Relaxed structures: P-62m Pt2Ge(10-11) on Fm-3m Cu(111)

2 cells of Pt2Ge(10-11) on 17 of Cu(111), with [1-210] along [2-31]; the film is strained by +3.8% and −1.2% in the plane and −1.5% along its normal. The learned potential PET-MAD placed the film on the substrate, for up to three pairs of terminations. DFT then relaxed up to 6 Å on each side of the interface, with the rest of the substrate held and the rest of the film rigid, and the same atoms of each slab alone.

The interface (102 Cu, 24 Ge and 48 Pt atoms), relaxed in r2SCAN+rVV10:
174
Lattice="-1.262 6.5574 0 -13.8817 -2.1858 0 0 0 36" pbc="T T F"
Cu -12.619 -1.462 6.538
Cu -10.095 -1.462 6.538
Cu -13.881 0.724 6.538
Cu -11.357 0.724 6.538
Cu -8.833 0.724 6.538
Cu -6.309 0.724 6.538
Cu -3.785 0.724 6.538
Cu -1.261 0.724 6.538
Cu -12.619 2.91 6.538
Cu -10.095 2.91 6.538
Cu -7.571 2.909 6.538
Cu -5.047 2.91 6.538
Cu -2.523 2.909 6.538
Cu -8.833 5.095 6.538
Cu -6.309 5.095 6.538
Cu -3.785 5.095 6.538
Cu -1.261 5.095 6.538
Cu -13.882 -0.734 8.566
Cu -11.358 -0.734 8.566
Cu -8.834 -0.734 8.566
Cu -6.31 -0.734 8.566
Cu -12.62 1.452 8.566
Cu -10.096 1.452 8.566
Cu -7.572 1.452 8.566
Cu -5.048 1.452 8.566
Cu -2.524 1.452 8.566
Cu -13.882 3.638 8.566
Cu -11.358 3.638 8.566
Cu -8.834 3.638 8.566
Cu -6.31 3.638 8.566
Cu -3.786 3.638 8.566
Cu -1.262 3.638 8.566
Cu -5.048 5.824 8.566
Cu -2.524 5.824 8.566
Cu -13.877 -2.184 10.598
Cu -12.615 0.002 10.598
Cu -10.091 0.002 10.598
Cu -7.567 0.002 10.598
Cu -5.043 0.002 10.598
Cu -2.519 0.002 10.598
Cu -13.877 2.188 10.598
Cu -11.353 2.188 10.598
Cu -8.829 2.188 10.598
Cu -6.305 2.188 10.598
Cu -3.781 2.188 10.598
Cu -1.257 2.188 10.598
Cu -12.615 4.374 10.598
Cu -10.091 4.374 10.598
Cu -7.567 4.374 10.598
Cu -5.043 4.374 10.598
Cu -2.519 4.374 10.598
Cu -6.307 0.739 12.638
Cu -3.784 0.724 12.646
Cu -8.833 0.753 12.637
Cu -10.107 2.931 12.627
Cu -7.567 2.932 12.645
Cu -2.514 2.91 12.646
Cu -8.84 5.114 12.621
Cu -6.299 5.096 12.647
Cu -12.614 -1.45 12.658
Cu -10.111 -1.442 12.657
Cu -13.877 0.727 12.655
Cu -11.362 0.732 12.653
Cu -1.252 0.725 12.663
Cu -12.622 2.923 12.66
Cu -5.037 2.914 12.656
Cu -3.77 5.1 12.662
Cu -1.258 5.108 12.667
Cu -6.318 -0.742 14.646
Cu -13.851 -0.732 14.718
Cu -8.84 -0.699 14.66
Cu -5.065 1.435 14.699
Cu -2.53 1.417 14.69
Cu -12.612 1.467 14.707
Cu -10.095 1.493 14.662
Cu -7.545 1.486 14.688
Cu -6.282 3.612 14.715
Cu -3.753 3.612 14.706
Cu -1.239 3.645 14.691
Cu -13.867 3.668 14.727
Cu -11.354 3.683 14.706
Cu -8.849 3.673 14.653
Cu -5.027 5.8 14.703
Cu -11.368 -0.702 14.765
Cu -2.519 5.826 14.755
Cu -5.096 -0.1 16.66
Cu -10.079 0.118 16.699
Cu -7.573 0.064 16.663
Cu -3.835 2.05 16.721
Cu -1.283 2.115 16.656
Cu -13.846 2.249 16.748
Cu -11.31 2.24 16.698
Cu -8.807 2.272 16.652
Cu -7.518 4.313 16.672
Cu -5.031 4.296 16.733
Cu -10.045 4.433 16.746
Cu -13.878 -2.163 16.793
Cu -2.474 4.3 16.756
Cu -12.627 4.404 16.84
Cu -2.559 -0.057 16.878
Cu -12.646 0.061 16.894
Cu -6.291 2.122 17.044
Pt -10.05 -1.195 18.812
Pt -8.634 1.156 18.846
Pt -0.848 3.246 18.82
Pt -3.793 3.441 18.818
Pt -8.415 5.325 18.779
Pt -2.343 5.707 18.919
Pt -4.651 0.592 18.994
Pt -12.323 2.634 18.962
Ge -5.925 4.623 19.103
Ge -2.308 1.262 19.347
Ge -9.905 3.243 19.34
Ge -12.036 0.155 19.352
Pt -7.579 3.275 20.379
Pt -13.889 -1.011 20.451
Ge -6.746 0.885 20.479
Ge -14.362 3.108 20.519
Pt -8.593 -0.631 21.148
Pt -4.968 2.466 21.077
Pt -12.531 4.596 21.097
Pt -2.306 3.746 21.175
Pt -6.399 5.629 21.416
Pt -12.708 1.336 21.5
Pt -2.813 0.895 21.816
Pt -10.348 3.084 21.841
Ge -3.979 5.06 22.338
Ge -10.239 0.689 22.361
Ge -8.267 4.329 22.646
Pt -7.871 1.732 22.714
Ge -0.714 2.152 22.679
Pt -1.61 6.108 22.736
Pt -12.083 -0.62 23.393
Ge -4.811 1.462 23.354
Ge -12.373 3.651 23.387
Pt -5.791 3.745 23.397
Pt -9.126 -1.257 23.815
Pt -2.816 3.115 23.815
Pt -6.367 -0.231 24.183
Pt -13.939 1.955 24.183
Pt -3.445 -0.327 24.564
Pt -11.017 1.858 24.564
Pt -1.019 1.098 25.041
Pt -8.591 3.284 25.041
Ge -8.31 0.882 25.178
Ge -2 5.254 25.178
Ge -12.687 0.231 25.664
Ge -6.377 4.602 25.664
Pt -6.053 2.116 25.78
Pt -13.624 4.302 25.78
Ge -3.154 1.876 26.104
Ge -10.726 4.062 26.104
Pt -10.173 -0.105 26.383
Pt -3.864 4.267 26.383
Pt -7.287 -1.035 26.729
Pt -0.978 3.337 26.729
Pt -4.538 0.068 27.111
Pt -12.109 2.254 27.111
Pt -1.894 0.401 27.888
Pt -9.466 2.587 27.888
Pt -13.083 -0.732 28.031
Pt -6.774 3.639 28.031
Ge -6.343 1.327 28.315
Ge -13.914 3.513 28.315
Pt -4.084 2.57 28.559
Pt -11.655 4.755 28.559
Pt -8.44 0.223 28.911
Ge -10.94 0.679 28.902
Pt -2.13 4.595 28.911
Ge -4.63 5.051 28.902
Ge -1.431 2.292 29.271
Ge -9.002 4.478 29.271
Pt -5.677 -0.695 29.499
Pt -13.249 1.491 29.499

The strained slab of P-62m Pt2Ge(10-11) alone (24 Ge and 48 Pt atoms), relaxed in r2SCAN+rVV10:
72
Lattice="-1.262 6.5574 0 -13.8817 -2.1858 0 0 0 24" pbc="T T F"
Pt -9.851 -1.043 6.569
Ge -9.602 3.613 6.631
Pt -3.712 3.403 6.739
Pt -7.064 -0.805 6.766
Pt -14.27 1.136 6.936
Ge -11.918 0.123 7.137
Ge -5.769 4.683 7.063
Pt -9.032 1.343 7.161
Ge -2.158 1.602 7.164
Pt -4.529 0.537 7.295
Pt -11.682 2.553 7.426
Pt -3.297 5.804 7.64
Pt -13.753 -1.188 8.245
Ge -6.765 1.178 8.241
Pt -7.623 3.502 8.231
Ge -14.088 3.135 8.349
Pt -11.023 -1.683 8.899
Pt -4.889 2.64 9.024
Pt -2.102 3.779 9.095
Pt -8.409 -0.589 9.178
Pt -6.339 5.634 9.513
Pt -12.691 1.222 9.565
Pt -2.739 0.98 9.801
Pt -10.251 3.055 9.792
Ge -3.833 5.106 10.22
Ge -10.117 0.676 10.329
Pt -7.678 1.829 10.609
Ge -0.605 2.078 10.621
Ge -8.176 4.332 10.619
Pt -1.423 6.125 10.657
Ge -12.278 3.574 11.118
Ge -4.727 1.466 11.241
Pt -11.89 -0.721 11.377
Pt -5.578 3.768 11.398
Pt -8.993 -1.241 11.766
Pt -2.683 3.131 11.766
Pt -6.234 -0.215 12.134
Pt -13.806 1.971 12.134
Pt -3.312 -0.312 12.514
Pt -10.884 1.874 12.514
Pt -0.886 1.114 12.991
Pt -8.458 3.3 12.991
Ge -8.177 0.898 13.129
Ge -1.867 5.269 13.129
Ge -12.554 0.246 13.615
Ge -6.244 4.618 13.615
Pt -5.92 2.132 13.731
Pt -13.491 4.318 13.731
Ge -3.021 1.891 14.055
Ge -10.593 4.077 14.055
Pt -10.04 -0.089 14.334
Pt -3.73 4.282 14.334
Pt -7.154 -1.019 14.679
Pt -0.845 3.352 14.679
Pt -4.405 0.084 15.062
Pt -11.976 2.269 15.062
Pt -1.761 0.417 15.839
Pt -9.333 2.603 15.839
Pt -12.95 -0.717 15.981
Pt -6.641 3.655 15.981
Ge -6.21 1.343 16.266
Ge -13.781 3.528 16.266
Pt -3.951 2.585 16.51
Pt -11.522 4.771 16.51
Pt -8.307 0.239 16.861
Ge -10.807 0.695 16.853
Pt -1.997 4.61 16.861
Ge -4.497 5.066 16.853
Ge -1.298 2.307 17.222
Ge -8.869 4.493 17.222
Pt -5.544 -0.679 17.45
Pt -13.116 1.507 17.45

The interface (102 Cu, 24 Ge and 48 Pt atoms), relaxed in r2SCAN+rVV10:
174
Lattice="-1.262 6.5574 0 -13.8817 -2.1858 0 0 0 35.84" pbc="T T F"
Cu -12.619 -1.462 6.544
Cu -10.095 -1.462 6.544
Cu -13.881 0.724 6.544
Cu -11.357 0.724 6.544
Cu -8.833 0.724 6.544
Cu -6.309 0.724 6.544
Cu -3.785 0.724 6.544
Cu -1.261 0.724 6.544
Cu -12.619 2.91 6.544
Cu -10.095 2.91 6.544
Cu -7.571 2.909 6.544
Cu -5.047 2.91 6.544
Cu -2.523 2.909 6.544
Cu -8.833 5.095 6.544
Cu -6.309 5.095 6.544
Cu -3.785 5.095 6.544
Cu -1.261 5.095 6.544
Cu -13.882 -0.734 8.572
Cu -11.358 -0.734 8.572
Cu -8.834 -0.734 8.572
Cu -6.31 -0.734 8.572
Cu -12.62 1.452 8.572
Cu -10.096 1.452 8.572
Cu -7.572 1.452 8.572
Cu -5.048 1.452 8.572
Cu -2.524 1.452 8.572
Cu -13.882 3.638 8.572
Cu -11.358 3.638 8.572
Cu -8.834 3.638 8.572
Cu -6.31 3.638 8.572
Cu -3.786 3.638 8.572
Cu -1.262 3.638 8.572
Cu -5.048 5.824 8.572
Cu -2.524 5.824 8.572
Cu -13.877 -2.184 10.604
Cu -12.615 0.002 10.604
Cu -10.091 0.002 10.604
Cu -7.567 0.002 10.604
Cu -5.043 0.002 10.604
Cu -2.519 0.002 10.604
Cu -13.877 2.188 10.604
Cu -11.353 2.188 10.604
Cu -8.829 2.188 10.604
Cu -6.305 2.188 10.604
Cu -3.781 2.188 10.604
Cu -1.257 2.188 10.604
Cu -12.615 4.374 10.604
Cu -10.091 4.374 10.604
Cu -7.567 4.374 10.604
Cu -5.043 4.374 10.604
Cu -2.519 4.374 10.604
Cu -6.301 0.738 12.627
Cu -3.76 0.718 12.633
Cu -1.251 0.726 12.649
Cu -7.575 2.92 12.629
Cu -8.851 5.12 12.643
Cu -6.325 5.097 12.636
Cu -3.789 5.076 12.647
Cu -12.611 -1.453 12.668
Cu -10.102 -1.449 12.68
Cu -13.884 0.738 12.677
Cu -11.366 0.732 12.675
Cu -8.855 0.731 12.66
Cu -12.616 2.926 12.663
Cu -10.114 2.915 12.653
Cu -5.028 2.912 12.668
Cu -2.511 2.925 12.689
Cu -1.247 5.088 12.668
Cu -7.568 1.442 14.641
Cu -8.851 3.654 14.637
Cu -2.543 5.775 14.642
Cu -13.873 -0.723 14.695
Cu -6.325 -0.706 14.672
Cu -4.979 1.399 14.655
Cu -2.493 1.448 14.704
Cu -12.616 1.499 14.727
Cu -10.102 1.47 14.744
Cu -13.869 3.646 14.726
Cu -6.302 3.616 14.671
Cu -11.361 3.664 14.747
Cu -5.083 5.765 14.666
Cu -11.343 -0.704 14.758
Cu -8.849 -0.714 14.755
Cu -3.77 3.614 14.796
Cu -1.248 3.65 14.825
Cu -2.606 -0.117 16.607
Cu -6.196 2.042 16.578
Cu -7.6 4.404 16.605
Cu -1.408 6.45 16.619
Cu -12.624 0.089 16.709
Cu -8.702 2.232 16.666
Cu -5.074 -0.109 16.791
Cu -7.597 0.03 16.782
Cu -3.765 2.086 16.811
Cu -1.236 2.111 16.818
Cu -11.293 2.239 16.816
Cu -5.077 4.249 16.84
Cu -12.609 4.429 16.822
Cu -10.076 4.399 16.78
Cu -10.075 0.07 16.904
Cu -13.853 2.261 16.874
Cu -2.539 4.29 16.99
Pt -6.859 3.133 18.63
Pt -13.042 -1.441 18.67
Pt -9.592 1.851 18.938
Pt -3.067 6.145 18.929
Pt -6.777 -0.988 18.977
Ge -2.487 1.996 18.969
Ge -11.672 0.595 19.147
Pt -14.218 1.021 19.102
Pt -4.772 1.021 19.077
Pt -12.304 3.114 19.099
Ge -10.104 4.265 19.229
Ge -5.364 5.126 19.168
Ge -7.103 1.233 20.163
Ge -14.673 3.245 20.199
Pt -2.737 3.915 20.48
Pt -9.015 -0.238 20.569
Pt -11.569 -1.255 20.94
Pt -5.348 3.184 20.902
Pt -0.752 1.076 21.111
Pt -8.405 3.373 21.066
Pt -10.851 1.694 21.538
Pt -4.475 6.046 21.493
Ge -3.469 1.883 21.984
Ge -11.028 4.075 22.073
Ge -13.008 0.382 22.218
Pt -5.796 0.71 22.249
Ge -6.696 4.791 22.225
Pt -13.414 2.862 22.284
Pt -7.874 -1.213 23.001
Ge -8.867 1.04 22.988
Pt -1.599 3.147 22.995
Ge -2.557 5.413 22.992
Pt -10.855 -0.57 23.513
Pt -4.551 3.774 23.496
Pt -13.659 -1.611 23.811
Pt -7.349 2.76 23.811
Pt -2.699 0.671 24.192
Pt -10.271 2.857 24.192
Pt -12.861 1.33 24.566
Pt -6.551 5.702 24.566
Ge -5.352 1.638 24.781
Ge -12.924 3.824 24.781
Pt -7.72 0.415 25.435
Ge -1.137 2.251 25.399
Ge -8.709 4.436 25.399
Pt -1.41 4.786 25.435
Ge -10.72 0.718 25.681
Ge -4.41 5.09 25.681
Pt -9.872 -1.54 26.039
Pt -3.562 2.832 26.039
Pt -12.789 -0.701 26.483
Pt -6.479 3.671 26.483
Pt -1.742 0.17 26.759
Pt -9.314 2.356 26.759
Pt -4.704 0.386 26.948
Pt -12.276 2.571 26.948
Ge -7.01 1.36 27.749
Ge -14.582 3.545 27.749
Pt -0.739 3.26 27.757
Pt -8.311 5.446 27.757
Pt -11.215 -1.722 28.533
Pt -4.905 2.649 28.533
Pt -9.182 0.367 28.733
Pt -2.872 4.739 28.733
Ge -12.395 0.42 28.821
Ge -6.085 4.792 28.821
Pt -0.524 0.922 29.124
Pt -8.096 3.108 29.124
Pt -3.3 0.131 29.193
Pt -10.872 2.317 29.193
Ge -2.54 2.43 29.31
Ge -10.111 4.616 29.31

The strained slab of P-62m Pt2Ge(10-11) alone (24 Ge and 48 Pt atoms), relaxed in r2SCAN+rVV10:
72
Lattice="-1.262 6.5574 0 -13.8817 -2.1858 0 0 0 24" pbc="T T F"
Pt -12.944 -0.54 6.617
Pt -6.635 3.832 6.617
Ge -6.253 1.489 6.972
Pt -8.725 1.933 6.997
Ge -1.611 2.155 6.977
Ge -13.825 3.675 6.973
Ge -9.183 4.34 6.977
Pt -2.416 6.304 6.997
Ge -10.921 0.713 7.211
Ge -4.612 5.085 7.211
Pt -3.821 0.937 7.505
Pt -11.393 3.123 7.505
Pt -6.226 -0.637 8.055
Pt -13.798 1.548 8.055
Pt -8.998 -0.449 8.409
Pt -2.689 3.923 8.409
Pt -11.663 -1.398 8.868
Pt -5.354 2.973 8.867
Pt -0.715 1.23 9.299
Pt -8.289 3.417 9.299
Pt -10.622 1.608 9.775
Pt -4.313 5.98 9.774
Ge -3.443 1.872 10.013
Ge -11.015 4.057 10.013
Ge -12.834 0.413 10.299
Ge -8.273 1.103 10.317
Ge -6.524 4.785 10.299
Ge -1.964 5.474 10.319
Pt -5.771 0.719 10.43
Pt -13.343 2.905 10.43
Pt -8.018 -1.181 11.137
Pt -1.707 3.19 11.137
Pt -10.843 -0.6 11.562
Pt -4.532 3.772 11.562
Pt -13.68 -1.622 11.893
Pt -7.371 2.749 11.893
Pt -2.72 0.66 12.274
Pt -10.292 2.846 12.274
Pt -12.882 1.319 12.648
Pt -6.572 5.691 12.648
Ge -5.374 1.627 12.864
Ge -12.945 3.813 12.864
Pt -7.741 0.403 13.517
Ge -1.159 2.24 13.482
Ge -8.731 4.425 13.482
Pt -1.431 4.775 13.517
Ge -10.742 0.707 13.763
Ge -4.432 5.078 13.763
Pt -9.894 -1.551 14.122
Pt -3.584 2.821 14.122
Pt -12.81 -0.712 14.565
Pt -6.5 3.66 14.565
Pt -1.764 0.159 14.841
Pt -9.335 2.345 14.841
Pt -4.726 0.375 15.031
Pt -12.298 2.56 15.031
Ge -7.032 1.348 15.831
Pt -0.76 3.249 15.84
Ge -14.603 3.534 15.831
Pt -8.332 5.434 15.84
Pt -11.236 -1.733 16.616
Pt -4.927 2.638 16.616
Pt -9.203 0.356 16.815
Pt -2.893 4.728 16.815
Ge -12.416 0.409 16.903
Ge -6.106 4.78 16.903
Pt -0.546 0.911 17.206
Pt -8.118 3.096 17.206
Pt -3.321 0.12 17.276
Pt -10.893 2.306 17.276
Ge -2.561 2.419 17.392
Ge -10.133 4.605 17.392
